Relaxed structures: P63/mmc V2AlC(0001) on Cmcm DyCl3(021)

16 cells of V2AlC(0001) on 3 of DyCl3(021), with [2-1-10] along [100]; the film is strained by +3.4% and −1.6% in the plane and −0.5% along its normal. The learned potential PET-MAD placed the film on the substrate, for up to three pairs of terminations. DFT then relaxed up to 6 Å on each side of the interface, with the rest of the substrate held and the rest of the film rigid, and the same atoms of each slab alone.

The strained slab of P63/mmc V2AlC(0001) alone (32 Al, 32 C and 64 V atoms), relaxed in r2SCAN+rVV10:
128
Lattice="-11.3307 0 0 -5.6654 -10.3164 0 0 0 24" pbc="T T F"
Al -13.221 -8.024 6.622
Al -10.389 -8.024 6.622
Al -7.556 -8.024 6.622
Al -4.723 -8.024 6.622
Al -11.805 -5.445 6.622
Al -8.972 -5.445 6.622
Al -6.139 -5.445 6.622
Al -3.307 -5.445 6.622
Al -10.389 -2.866 6.622
Al -7.556 -2.866 6.622
Al -4.723 -2.866 6.622
Al -1.891 -2.866 6.622
Al -8.972 -0.287 6.622
Al -6.139 -0.287 6.622
Al -3.307 -0.287 6.622
Al -0.474 -0.287 6.622
V -14.631 -8.898 8.761
V -11.799 -8.898 8.761
V -8.966 -8.898 8.761
V -6.133 -8.898 8.761
V -13.215 -6.319 8.761
V -10.382 -6.319 8.761
V -7.55 -6.319 8.761
V -4.717 -6.319 8.761
V -11.799 -3.74 8.761
V -8.966 -3.74 8.761
V -6.133 -3.74 8.761
V -3.301 -3.74 8.761
V -10.382 -1.161 8.761
V -7.55 -1.161 8.761
V -4.717 -1.161 8.761
V -1.884 -1.161 8.761
C -16.05 -9.771 9.875
C -13.218 -9.771 9.875
C -10.385 -9.771 9.875
C -7.553 -9.771 9.875
C -14.634 -7.191 9.875
C -11.801 -7.191 9.875
C -8.969 -7.191 9.875
C -6.136 -7.191 9.875
C -13.218 -4.612 9.875
C -10.385 -4.612 9.875
C -7.553 -4.612 9.875
C -4.72 -4.612 9.875
C -11.801 -2.033 9.875
C -8.969 -2.033 9.875
C -6.136 -2.033 9.875
C -3.303 -2.033 9.875
V -13.219 -8.059 10.99
V -10.386 -8.059 10.99
V -7.554 -8.059 10.99
V -4.721 -8.059 10.99
V -11.803 -5.48 10.991
V -8.97 -5.48 10.991
V -6.137 -5.48 10.991
V -3.305 -5.48 10.991
V -10.386 -2.901 10.99
V -7.554 -2.901 10.99
V -4.721 -2.901 10.99
V -1.888 -2.901 10.99
V -8.97 -0.322 10.99
V -6.137 -0.322 10.99
V -3.305 -0.322 10.99
V -0.472 -0.322 10.99
Al -14.634 -8.955 13.125
Al -11.802 -8.955 13.125
Al -8.969 -8.955 13.125
Al -6.136 -8.955 13.125
Al -13.218 -6.376 13.125
Al -10.385 -6.376 13.125
Al -7.553 -6.376 13.125
Al -4.72 -6.376 13.125
Al -11.802 -3.797 13.125
Al -8.969 -3.797 13.125
Al -6.136 -3.797 13.125
Al -3.303 -3.797 13.125
Al -10.385 -1.218 13.125
Al -7.553 -1.218 13.125
Al -4.72 -1.218 13.125
Al -1.887 -1.218 13.125
V -13.217 -8.069 15.275
V -10.385 -8.069 15.275
V -7.552 -8.069 15.275
V -4.719 -8.069 15.275
V -11.801 -5.49 15.275
V -8.968 -5.49 15.275
V -6.136 -5.49 15.275
V -3.303 -5.49 15.275
V -10.385 -2.91 15.275
V -7.552 -2.91 15.275
V -4.719 -2.91 15.275
V -1.887 -2.91 15.275
V -8.968 -0.331 15.275
V -6.136 -0.331 15.275
V -3.303 -0.331 15.275
V -0.47 -0.331 15.275
C -16.052 -9.785 16.395
C -13.22 -9.785 16.395
C -10.387 -9.785 16.395
C -7.554 -9.785 16.395
C -14.636 -7.206 16.395
C -11.803 -7.206 16.395
C -8.97 -7.206 16.395
C -6.138 -7.206 16.395
C -13.219 -4.627 16.395
C -10.387 -4.627 16.395
C -7.554 -4.627 16.395
C -4.721 -4.627 16.395
C -11.803 -2.048 16.395
C -8.97 -2.048 16.395
C -6.138 -2.048 16.395
C -3.305 -2.048 16.395
V -14.637 -8.921 17.446
V -11.805 -8.921 17.446
V -8.972 -8.921 17.446
V -6.139 -8.921 17.446
V -13.221 -6.341 17.446
V -10.388 -6.341 17.446
V -7.556 -6.341 17.446
V -4.723 -6.341 17.446
V -11.805 -3.762 17.446
V -8.972 -3.762 17.446
V -6.139 -3.762 17.446
V -3.307 -3.762 17.446
V -10.388 -1.183 17.446
V -7.556 -1.183 17.446
V -4.723 -1.183 17.446
V -1.89 -1.183 17.446
